Relaxed structures: amorphous Al0.8Si0.2O0.64N0.64 on GaN

The learned potential PET-MAD made the insulator by melting and quenching. DFT then relaxed each cell, the stacks only partly.

A periodic stack with two interfaces, and hydrogen caps where the channel is cut (Al48Ga120H18N162O42Si12), relaxed in r2SCAN:
402
Lattice="9.5674 5.5237 0 -9.5674 5.5237 0 0 0 46.1587" pbc="T T T"
Ga 4.814 2.815 0.047
Ga 3.207 5.571 0.03
Ga -6.349 5.527 0.144
Ga 1.557 2.838 0.151
Ga -4.78 2.862 0.205
N 8.001 4.67 0.459
N 3.176 1.897 0.644
N -7.974 4.623 0.602
N -3.174 7.412 0.643
N 3.156 7.426 0.644
N 0.009 1.847 0.661
N -3.167 1.917 0.668
N 4.801 4.649 0.69
N -4.735 4.689 0.743
N -1.593 4.66 0.674
N 1.577 4.682 0.655
N -0.046 7.407 0.674
Ga 7.984 4.612 2.512
Ga -3.175 1.848 2.608
Ga -0.006 1.831 2.588
Ga 3.19 1.852 2.614
Ga -1.595 4.611 2.591
Ga 1.587 4.622 2.608
Ga 4.787 4.609 2.61
Ga -3.18 7.367 2.586
Ga -0.01 7.368 2.596
Ga 3.172 7.372 2.599
Ga 1.58 10.126 2.565
Ga -4.768 4.62 2.652
N 0 0 3.237
N -4.784 2.762 3.237
N -1.595 2.762 3.237
N 1.595 2.762 3.237
N 4.784 2.762 3.237
N -6.378 5.524 3.237
N -3.189 5.524 3.237
N 0 5.524 3.237
N 3.189 5.524 3.237
N 6.378 5.524 3.237
N -1.595 8.286 3.237
N 1.595 8.286 3.237
Ga 0 0 5.194
Ga -4.784 2.762 5.194
Ga -1.595 2.762 5.194
Ga 1.595 2.762 5.194
Ga 4.784 2.762 5.194
Ga -6.378 5.524 5.194
Ga -3.189 5.524 5.194
Ga 0 5.524 5.194
Ga 3.189 5.524 5.194
Ga 6.378 5.524 5.194
Ga -1.595 8.286 5.194
Ga 1.595 8.286 5.194
N -3.189 1.841 5.834
N 0 1.841 5.834
N 3.189 1.841 5.834
N -7.973 4.603 5.834
N -4.784 4.603 5.834
N -1.595 4.603 5.834
N 1.595 4.603 5.834
N 4.784 4.603 5.834
N 7.973 4.603 5.834
N -3.189 7.365 5.834
N 0 7.365 5.834
N 3.189 7.365 5.834
Ga -3.189 1.841 7.792
Ga 0 1.841 7.792
Ga 3.189 1.841 7.792
Ga -7.973 4.603 7.792
Ga -4.784 4.603 7.792
Ga -1.595 4.603 7.792
Ga 1.595 4.603 7.792
Ga 4.784 4.603 7.792
Ga 7.973 4.603 7.792
Ga -3.189 7.365 7.792
Ga 0 7.365 7.792
Ga 3.189 7.365 7.792
N 0 0 8.432
N -4.784 2.762 8.432
N -1.595 2.762 8.432
N 1.595 2.762 8.432
N 4.784 2.762 8.432
N -6.378 5.524 8.432
N -3.189 5.524 8.432
N 0 5.524 8.432
N 3.189 5.524 8.432
N 6.378 5.524 8.432
N -1.595 8.286 8.432
N 1.595 8.286 8.432
Ga 0 0 10.389
Ga -4.784 2.762 10.389
Ga -1.595 2.762 10.389
Ga 1.595 2.762 10.389
Ga 4.784 2.762 10.389
Ga -6.378 5.524 10.389
Ga -3.189 5.524 10.389
Ga 0 5.524 10.389
Ga 3.189 5.524 10.389
Ga 6.378 5.524 10.389
Ga -1.595 8.286 10.389
Ga 1.595 8.286 10.389
N -3.189 1.841 11.029
N 0 1.841 11.029
N 3.189 1.841 11.029
N -7.973 4.603 11.029
N -4.784 4.603 11.029
N -1.595 4.603 11.029
N 1.595 4.603 11.029
N 4.784 4.603 11.029
N 7.973 4.603 11.029
N -3.189 7.365 11.029
N 0 7.365 11.029
N 3.189 7.365 11.029
H -3.189 1.841 12.049
H 0 1.841 12.049
H 3.189 1.841 12.049
H -7.973 4.603 12.049
H -1.595 4.603 12.049
H 4.784 4.603 12.049
H -3.189 7.365 12.049
H 0 7.365 12.049
H 3.189 7.365 12.049
H -3.189 1.841 16.009
H 0 1.841 16.009
H 3.189 1.841 16.009
H -7.973 4.603 16.009
H -1.595 4.603 16.009
H 4.784 4.603 16.009
H -3.189 7.365 16.009
H 0 7.365 16.009
H 3.189 7.365 16.009
N -3.189 1.841 17.029
N 0 1.841 17.029
N 3.189 1.841 17.029
N -7.973 4.603 17.029
N -4.784 4.603 17.029
N -1.595 4.603 17.029
N 1.595 4.603 17.029
N 4.784 4.603 17.029
N 7.973 4.603 17.029
N -3.189 7.365 17.029
N 0 7.365 17.029
N 3.189 7.365 17.029
Ga 0 0 17.669
Ga -4.784 2.762 17.669
Ga -1.595 2.762 17.669
Ga 1.595 2.762 17.669
Ga 4.784 2.762 17.669
Ga -6.378 5.524 17.669
Ga -3.189 5.524 17.669
Ga 0 5.524 17.669
Ga 3.189 5.524 17.669
Ga 6.378 5.524 17.669
Ga -1.595 8.286 17.669
Ga 1.595 8.286 17.669
N 0 0 19.626
N -4.784 2.762 19.626
N -1.595 2.762 19.626
N 1.595 2.762 19.626
N 4.784 2.762 19.626
N -6.378 5.524 19.626
N -3.189 5.524 19.626
N 0 5.524 19.626
N 3.189 5.524 19.626
N 6.378 5.524 19.626
N -1.595 8.286 19.626
N 1.595 8.286 19.626
Ga -3.189 1.841 20.266
Ga 0 1.841 20.266
Ga 3.189 1.841 20.266
Ga -7.973 4.603 20.266
Ga -4.784 4.603 20.266
Ga -1.595 4.603 20.266
Ga 1.595 4.603 20.266
Ga 4.784 4.603 20.266
Ga 7.973 4.603 20.266
Ga -3.189 7.365 20.266
Ga 0 7.365 20.266
Ga 3.189 7.365 20.266
N -3.189 1.841 22.223
N 0 1.841 22.223
N 3.189 1.841 22.223
N -7.973 4.603 22.223
N -4.784 4.603 22.223
N -1.595 4.603 22.223
N 1.595 4.603 22.223
N 4.784 4.603 22.223
N 7.973 4.603 22.223
N -3.189 7.365 22.223
N 0 7.365 22.223
N 3.189 7.365 22.223
Ga 0 0 22.863
Ga -4.784 2.762 22.863
Ga -1.595 2.762 22.863
Ga 1.595 2.762 22.863
Ga 4.784 2.762 22.863
Ga -6.378 5.524 22.863
Ga -3.189 5.524 22.863
Ga 0 5.524 22.863
Ga 3.189 5.524 22.863
Ga 6.378 5.524 22.863
Ga -1.595 8.286 22.863
Ga 1.595 8.286 22.863
N 0 0 24.82
N -4.784 2.762 24.82
N -1.595 2.762 24.82
N 1.595 2.762 24.82
N 4.784 2.762 24.82
N -6.378 5.524 24.82
N -3.189 5.524 24.82
N 0 5.524 24.82
N 3.189 5.524 24.82
N 6.378 5.524 24.82
N -1.595 8.286 24.82
N 1.595 8.286 24.82
Ga 4.801 4.607 25.427
Ga 0.002 7.355 25.444
Ga 3.182 7.374 25.404
Ga -1.586 10.129 25.439
Ga -3.19 1.842 25.457
Ga 3.17 1.834 25.502
Ga 0.008 1.853 25.498
Ga -7.949 4.595 25.488
Ga -4.793 4.603 25.504
Ga -1.608 4.588 25.465
Ga 1.574 4.58 25.467
Ga -3.181 7.34 25.451
N 3.138 7.307 27.315
N 0.033 1.851 27.428
N -1.633 4.519 27.413
N 4.815 4.605 27.405
N -3.165 7.255 27.414
N -0.029 7.273 27.383
N 6.346 7.338 27.38
N 1.707 10.042 27.426
N -1.56 10.082 27.354
N -4.796 4.542 27.485
N 1.561 4.556 27.463
N -6.372 7.359 27.454
Ga 3.173 5.482 27.795
Ga -1.577 8.247 27.941
Ga -4.733 8.261 27.916
Ga -0.062 5.431 28.032
Ga 4.707 8.186 28.035
Ga 0.093 10.988 28.005
Ga -1.611 2.667 28.073
Ga -3.199 5.402 28.123
Ga 6.458 5.527 28.06
Ga 1.558 8.192 28.055
Ga -6.328 5.537 28.219
Ga 1.604 2.731 28.329
N -9.222 5.575 29.781
O -1.535 8.212 29.838
O -4.353 8.414 29.751
O -0.621 5.356 29.915
N 6.775 5.548 29.947
N 1.447 7.566 29.866
N 4.414 7.697 29.86
N -1.82 2.593 30.01
N 2.125 3.042 30.112
O -3.203 4.906 30.094
N -6.046 5.917 30.159
Al -2.901 9.261 30.427
Al -1.058 0.823 30.578
Al 3.748 2.315 30.553
Al -0.269 7.115 30.552
Al 6.045 7.197 30.604
Si 2.928 7.551 30.641
Si -1.711 4.213 30.7
Al -7.823 5.816 30.866
Al -4.653 5.248 31.267
Si 1.837 3.002 31.897
N 0.953 1.529 32.066
O -3.202 9.197 32.106
O 8.341 5.619 32.237
O -0.677 6.817 32.19
N -1.47 4.09 32.349
N 2.906 7.561 32.279
O 1.339 10.081 32.271
N 3.567 2.705 32.358
N 6.107 7.212 32.429
N -3.667 6.224 32.611
N -5.6 4.43 32.713
N 1.503 4.39 32.786
Al 6.461 5.318 32.927
Si 0.262 0.27 32.962
O 4.5 5.254 33.041
Al -4.291 7.987 32.988
Al -0.098 5.155 33.089
Si 2.501 9.058 33.051
Al 4.428 6.986 33.215
Al -2.457 2.933 33.422
Al -1.937 6.888 33.52
Al 3.081 4.31 33.83
Si -4.52 5.217 33.775
O -3.07 8.008 34.313
O -3.525 4.057 34.42
O 7.043 5.035 34.539
N 1.859 8.599 34.531
N 0.192 0.214 34.616
N -0.583 6.165 34.626
O -5.145 6.114 34.915
O -2.17 2.112 34.964
O 2.557 5.79 35.029
O 4.713 7.189 35.01
O 2.192 2.732 35.13
Al 1.144 6.952 35.219
N 4.498 4.235 35.482
Al 1.167 9.923 35.533
Al 6.389 3.727 35.628
Al 1.109 1.484 35.7
Al 8.072 6.051 35.655
Al -3.671 2.874 35.907
Si 4.023 5.881 35.883
O -7.427 5.642 36.324
Al 3.381 3.112 36.374
Al -5.691 5.693 36.521
Al -1.082 6.073 36.508
O -0.32 1.533 36.731
O 0.234 9.165 36.718
O -4.796 4.17 36.846
N -2.341 7.488 36.921
N 7.155 4.784 37.079
N 0.725 6.643 37.05
N -0.834 4.435 37.324
N -5.433 7.287 37.448
N 4.228 6.274 37.475
N -3.01 2.379 37.635
O 2.199 3.681 37.681
Al -1.166 2.717 37.805
Al 0.818 4.915 37.886
Si 0.651 8.147 37.924
Al 6.061 6.066 38.047
Si -1.999 8.833 38.008
Al -3.697 6.947 38.155
Al -3.993 3.82 38.445
O 2.083 8.338 38.625
Al 2.985 2.459 38.76
Al 3.427 7.269 38.768
O -3.283 8.449 39.05
N -0.622 8.512 39.012
N -3.609 5.433 39.187
N -0.603 2.11 39.532
O -5.074 2.969 39.651
O 0.991 5.179 39.653
N 6.173 5.523 39.773
N -7.329 6.659 39.752
Si 0.617 1.049 40.013
N 3.73 3.335 40.221
O 3.45 6.226 40.184
Al 2.59 4.759 40.504
Al 5.691 3.702 40.592
Al -0.56 8.861 40.815
Al 7.664 5.651 40.883
Al -3.294 5.561 40.963
Al 5.127 6.387 40.993
Al -5.907 7.2 41.047
N 0.031 10.822 41.025
Al -1.312 2.842 41.122
Al 0.068 5.65 41.142
Al -5.733 3.442 41.275
O -2.15 9.446 41.389
O -2.529 1.637 41.629
N -1.561 4.705 41.585
N -4.018 7.203 41.659
O -4.482 4.522 41.941
N -0.11 7.376 41.87
O 4.981 4.847 42.018
O 1.565 4.901 41.979
O 2.436 9.592 42.046
O 0.143 2.433 42.107
O 4.347 7.5 42.152
Al -8.198 5.366 42.438
O -6.954 6.798 42.405
Al -3.345 7.322 43.383
Al -1.555 4.669 43.506
Si -0.136 7.4 43.551
Si 0.039 2.097 43.66
Al 4.77 4.541 43.684
Al -4.714 4.671 43.678
Al 1.65 4.892 43.686
Al 4.443 7.016 43.78
Al 3.182 1.839 43.921
N 0.494 0.517 44.081
N -3.129 5.534 44.188
N -0.002 5.71 44.184
O -1.686 7.932 44.164
N 4.788 2.792 44.269
N -1.182 3.032 44.334
O 1.709 3.024 44.321
N 3.249 5.585 44.275
O 5.79 5.876 44.385
O 0.948 8.316 44.36
O -4.936 3.081 44.516
O -5.959 5.713 44.495
Ga 0.094 0.07 45.895
Ga -1.561 2.828 46.145
Ga -3.155 5.577 46.118
Ga -0.042 5.593 46.14
Ga 6.359 5.632 46.147
Ga -1.602 8.314 46.09
Ga 1.523 8.311 46.115

A periodic stack with two interfaces, and hydrogen caps where the channel is cut (Al48Ga120H18N162O42Si12), relaxed in r2SCAN:
402
Lattice="9.5674 5.5237 0 -9.5674 5.5237 0 0 0 45.667" pbc="T T T"
Ga -1.573 2.775 0.048
Ga 1.655 8.344 0.03
Ga -4.83 2.792 0.058
Ga 1.596 2.754 0.053
Ga 3.244 5.536 0.07
Ga 6.364 5.536 0.125
Ga -0.011 11.03 0.08
N -1.537 4.67 0.448
N 1.592 4.631 0.538
N -0.014 7.38 0.518
N -4.821 4.638 0.647
N -3.222 7.377 0.645
N -3.189 1.863 0.656
N -0.003 1.857 0.687
N 3.171 1.861 0.695
N 4.805 4.591 0.678
N 7.937 4.582 0.663
N -7.972 4.653 0.721
N 3.219 7.344 0.735
Ga -1.578 4.626 2.522
Ga -0.003 7.36 2.53
Ga -3.192 1.847 2.612
Ga 0.004 1.841 2.617
Ga -7.964 4.612 2.619
Ga -4.796 4.613 2.588
Ga 1.584 4.612 2.552
Ga 4.784 4.595 2.615
Ga -6.377 7.361 2.608
Ga -3.197 7.372 2.584
Ga 3.195 7.365 2.634
Ga -1.597 10.119 2.613
N 0 0 3.237
N -4.784 2.762 3.237
N -1.595 2.762 3.237
N 1.595 2.762 3.237
N 4.784 2.762 3.237
N -6.378 5.524 3.237
N -3.189 5.524 3.237
N 0 5.524 3.237
N 3.189 5.524 3.237
N 6.378 5.524 3.237
N -1.595 8.286 3.237
N 1.595 8.286 3.237
Ga 0 0 5.194
Ga -4.784 2.762 5.194
Ga -1.595 2.762 5.194
Ga 1.595 2.762 5.194
Ga 4.784 2.762 5.194
Ga -6.378 5.524 5.194
Ga -3.189 5.524 5.194
Ga 0 5.524 5.194
Ga 3.189 5.524 5.194
Ga 6.378 5.524 5.194
Ga -1.595 8.286 5.194
Ga 1.595 8.286 5.194
N -3.189 1.841 5.834
N 0 1.841 5.834
N 3.189 1.841 5.834
N -7.973 4.603 5.834
N -4.784 4.603 5.834
N -1.595 4.603 5.834
N 1.595 4.603 5.834
N 4.784 4.603 5.834
N 7.973 4.603 5.834
N -3.189 7.365 5.834
N 0 7.365 5.834
N 3.189 7.365 5.834
Ga -3.189 1.841 7.792
Ga 0 1.841 7.792
Ga 3.189 1.841 7.792
Ga -7.973 4.603 7.792
Ga -4.784 4.603 7.792
Ga -1.595 4.603 7.792
Ga 1.595 4.603 7.792
Ga 4.784 4.603 7.792
Ga 7.973 4.603 7.792
Ga -3.189 7.365 7.792
Ga 0 7.365 7.792
Ga 3.189 7.365 7.792
N 0 0 8.432
N -4.784 2.762 8.432
N -1.595 2.762 8.432
N 1.595 2.762 8.432
N 4.784 2.762 8.432
N -6.378 5.524 8.432
N -3.189 5.524 8.432
N 0 5.524 8.432
N 3.189 5.524 8.432
N 6.378 5.524 8.432
N -1.595 8.286 8.432
N 1.595 8.286 8.432
Ga 0 0 10.389
Ga -4.784 2.762 10.389
Ga -1.595 2.762 10.389
Ga 1.595 2.762 10.389
Ga 4.784 2.762 10.389
Ga -6.378 5.524 10.389
Ga -3.189 5.524 10.389
Ga 0 5.524 10.389
Ga 3.189 5.524 10.389
Ga 6.378 5.524 10.389
Ga -1.595 8.286 10.389
Ga 1.595 8.286 10.389
N -3.189 1.841 11.029
N 0 1.841 11.029
N 3.189 1.841 11.029
N -7.973 4.603 11.029
N -4.784 4.603 11.029
N -1.595 4.603 11.029
N 1.595 4.603 11.029
N 4.784 4.603 11.029
N 7.973 4.603 11.029
N -3.189 7.365 11.029
N 0 7.365 11.029
N 3.189 7.365 11.029
H -3.189 1.841 12.049
H 0 1.841 12.049
H 3.189 1.841 12.049
H -7.973 4.603 12.049
H -1.595 4.603 12.049
H 4.784 4.603 12.049
H -3.189 7.365 12.049
H 0 7.365 12.049
H 3.189 7.365 12.049
H -3.189 1.841 16.009
H 0 1.841 16.009
H 3.189 1.841 16.009
H -7.973 4.603 16.009
H -1.595 4.603 16.009
H 4.784 4.603 16.009
H -3.189 7.365 16.009
H 0 7.365 16.009
H 3.189 7.365 16.009
N -3.189 1.841 17.029
N 0 1.841 17.029
N 3.189 1.841 17.029
N -7.973 4.603 17.029
N -4.784 4.603 17.029
N -1.595 4.603 17.029
N 1.595 4.603 17.029
N 4.784 4.603 17.029
N 7.973 4.603 17.029
N -3.189 7.365 17.029
N 0 7.365 17.029
N 3.189 7.365 17.029
Ga 0 0 17.669
Ga -4.784 2.762 17.669
Ga -1.595 2.762 17.669
Ga 1.595 2.762 17.669
Ga 4.784 2.762 17.669
Ga -6.378 5.524 17.669
Ga -3.189 5.524 17.669
Ga 0 5.524 17.669
Ga 3.189 5.524 17.669
Ga 6.378 5.524 17.669
Ga -1.595 8.286 17.669
Ga 1.595 8.286 17.669
N 0 0 19.626
N -4.784 2.762 19.626
N -1.595 2.762 19.626
N 1.595 2.762 19.626
N 4.784 2.762 19.626
N -6.378 5.524 19.626
N -3.189 5.524 19.626
N 0 5.524 19.626
N 3.189 5.524 19.626
N 6.378 5.524 19.626
N -1.595 8.286 19.626
N 1.595 8.286 19.626
Ga -3.189 1.841 20.266
Ga 0 1.841 20.266
Ga 3.189 1.841 20.266
Ga -7.973 4.603 20.266
Ga -4.784 4.603 20.266
Ga -1.595 4.603 20.266
Ga 1.595 4.603 20.266
Ga 4.784 4.603 20.266
Ga 7.973 4.603 20.266
Ga -3.189 7.365 20.266
Ga 0 7.365 20.266
Ga 3.189 7.365 20.266
N -3.189 1.841 22.223
N 0 1.841 22.223
N 3.189 1.841 22.223
N -7.973 4.603 22.223
N -4.784 4.603 22.223
N -1.595 4.603 22.223
N 1.595 4.603 22.223
N 4.784 4.603 22.223
N 7.973 4.603 22.223
N -3.189 7.365 22.223
N 0 7.365 22.223
N 3.189 7.365 22.223
Ga 0 0 22.863
Ga -4.784 2.762 22.863
Ga -1.595 2.762 22.863
Ga 1.595 2.762 22.863
Ga 4.784 2.762 22.863
Ga -6.378 5.524 22.863
Ga -3.189 5.524 22.863
Ga 0 5.524 22.863
Ga 3.189 5.524 22.863
Ga 6.378 5.524 22.863
Ga -1.595 8.286 22.863
Ga 1.595 8.286 22.863
N 0 0 24.82
N -4.784 2.762 24.82
N -1.595 2.762 24.82
N 1.595 2.762 24.82
N 4.784 2.762 24.82
N -6.378 5.524 24.82
N -3.189 5.524 24.82
N 0 5.524 24.82
N 3.189 5.524 24.82
N 6.378 5.524 24.82
N -1.595 8.286 24.82
N 1.595 8.286 24.82
Ga -3.181 1.847 25.438
Ga -7.963 4.596 25.445
Ga -1.587 4.603 25.448
Ga 3.188 7.366 25.438
Ga 3.169 1.836 25.478
Ga 0.008 1.854 25.463
Ga -4.79 4.603 25.469
Ga 1.592 4.601 25.492
Ga 4.785 4.607 25.479
Ga -3.188 7.371 25.504
Ga -0.004 7.365 25.483
Ga -1.596 10.107 25.47
N -3.144 1.843 27.35
N 0.022 1.843 27.405
N 3.133 1.811 27.422
N -4.8 4.597 27.422
N -1.579 4.609 27.369
N 1.607 4.607 27.438
N -0.012 7.372 27.427
N 3.193 7.368 27.352
N -1.588 10.054 27.433
N 1.61 10.1 27.383
N 4.806 4.61 27.471
N -3.215 7.366 27.532
Ga 0.014 11.027 27.911
Ga -1.569 2.772 28.017
Ga -3.181 5.474 28.002
Ga 3.19 5.571 28.017
Ga 6.433 5.553 28.017
Ga 4.8 8.236 28.036
Ga 1.612 8.261 28.045
Ga 4.702 2.756 28.059
Ga -6.402 5.492 28.067
Ga -0.003 5.548 28.103
Ga 1.582 2.767 28.208
Ga -1.578 8.235 28.209
O 4.063 2.707 29.835
O -9.466 5.509 29.768
O 6.863 5.749 29.821
O -3.126 5.208 29.873
O 3.289 5.734 29.91
N 4.909 8.058 29.873
N 1.679 8.283 29.947
N -1.445 2.85 29.979
O -6.594 5.481 30.004
N -0.188 5.572 30.006
N 1.441 3.172 30.105
O -1.446 7.84 30.122
Al -3.248 3.492 30.473
Si -0.081 3.935 30.474
Al -1.118 1.012 30.598
Al 3.326 7.554 30.616
Al 1.358 10.056 30.625
Al 3.086 4.09 30.667
Al -5.588 6.739 30.847
Al 0.267 7.327 30.813
Al -2.245 6.388 30.95
Al 5.815 5.737 31.242
O -3.926 6.94 31.585
N 4.937 4.253 31.865
O -0.032 1.452 32
O -0.033 3.863 32.147
N 0.4 9.525 32.138
Al 1.387 2.606 32.21
O 7.373 5.929 32.169
O -6.672 7.034 32.213
N -3.437 3.502 32.271
O 4.539 6.694 32.25
O 3.258 8.733 32.274
N 2.377 4.475 32.382
O 1.196 6.959 32.383
N -1.306 5.978 32.572
Al -3.957 8.326 32.732
Si -4.818 2.813 32.944
Si 3.867 5.059 32.953
Al 0.734 5.33 33.012
Al -1.132 10.011 32.996
Al 1.607 8.558 33.129
O -2.266 8.62 33.243
Al -1.265 1.601 33.275
Al -2.25 4.472 33.288
Al -6.575 6.897 34.011
Al -1.704 7.052 34.007
O 1.43 2.256 34.081
O -4.853 7.606 34.161
O 8.56 5.708 34.32
N -1.609 3.048 34.393
O -3.043 5.732 34.389
N 4.092 5.178 34.547
N -4.779 2.931 34.634
N 0.824 4.964 34.948
N 1.828 8.82 34.902
N -5.861 5.48 34.991
Al 0.245 3.168 35.145
Si -4.364 6.308 35.2
Si -6.168 3.78 35.35
Al -3.137 2.771 35.559
N -0.982 7.414 35.624
Al 2.664 4.828 35.671
O 6.307 3.923 36.003
Al 5.28 5.267 35.96
Al 8.554 6.016 36.071
O 6.646 6.612 36.336
Al 0.504 8.537 36.261
Al -0.007 5.983 36.37
N -0.072 2.045 36.599
N -3.768 6.706 36.733
Al -2.455 8.103 36.701
N 2.579 3.315 36.771
N -0.483 10.039 36.869
O 3.544 8.942 36.97
N 3.834 5.603 37.082
O -3.161 3.462 37.181
N 1.189 7.073 37.375
Al 1.613 1.921 37.469
N -0.787 5.021 37.83
O -6.834 6.134 37.777
Al 3.082 7.234 37.916
Al -5.146 6.981 37.994
Al -0.515 3.179 38.071
Si 3.284 4.228 38.082
Al -2.826 4.997 38.115
Al 6.364 7.243 38.225
Al -6.248 4.537 38.379
O -1.945 8.428 38.374
Si -1.291 9.906 38.359
O 7.023 5.491 38.844
N -4.658 5.42 38.881
Al 0.668 5.981 38.932
O 0.952 2.625 38.969
N 4.242 3.022 38.956
O -1.784 2.488 39.076
N 2.371 5.148 39.233
N 4.773 7.141 39.235
O 2.529 8.719 39.203
O -0.134 10.363 39.388
O -2.59 4.805 40.026
Al 3.642 5.864 40.317
Si -4.067 5.514 40.486
Al 6.481 5.675 40.596
N 0.441 6.731 40.615
Al 1.137 2.765 40.744
Si 4.449 2.895 40.666
Al -1.793 3.265 40.709
Al 1.645 8.16 40.671
Al 4.71 8.148 40.861
Si 0 10.737 40.94
N 4.923 4.622 41.212
N -3.986 7.143 41.184
N -0.173 3.993 41.337
N 0.185 1.299 41.394
N -3.097 1.929 41.414
N 2.909 2.547 41.475
N -4.818 4.363 41.455
O 7.893 4.863 41.481
N 3.163 7.218 41.486
N 1.072 9.637 41.563
Si -0.131 5.659 41.814
O -1.544 6.071 42.472
Al -2.92 7.042 42.739
Al -0.006 1.608 43.147
Si 3.052 1.998 43.097
Al 4.662 4.623 43.077
Al 2.391 6.913 43.114
Al -3.111 1.93 43.208
Al -4.936 4.689 43.193
Al 1.587 10.039 43.212
Al -1.64 10.089 43.216
O 0.829 5.878 43.382
N -6.494 5.764 43.651
O 1.512 2.392 43.846
N 4.326 2.95 43.798
O 6.339 5.56 43.766
O -2.141 8.47 43.752
O -1.506 2.33 43.882
O -4.303 3.054 43.936
O -3.707 5.837 43.877
O 3.566 5.764 43.901
N -0.082 10.879 43.876
N 2.2 8.503 43.972
Ga 0.122 5.615 45.311
Ga 4.737 2.753 45.62
Ga -6.43 5.584 45.628
Ga -3.229 5.553 45.646
Ga -1.659 8.275 45.638
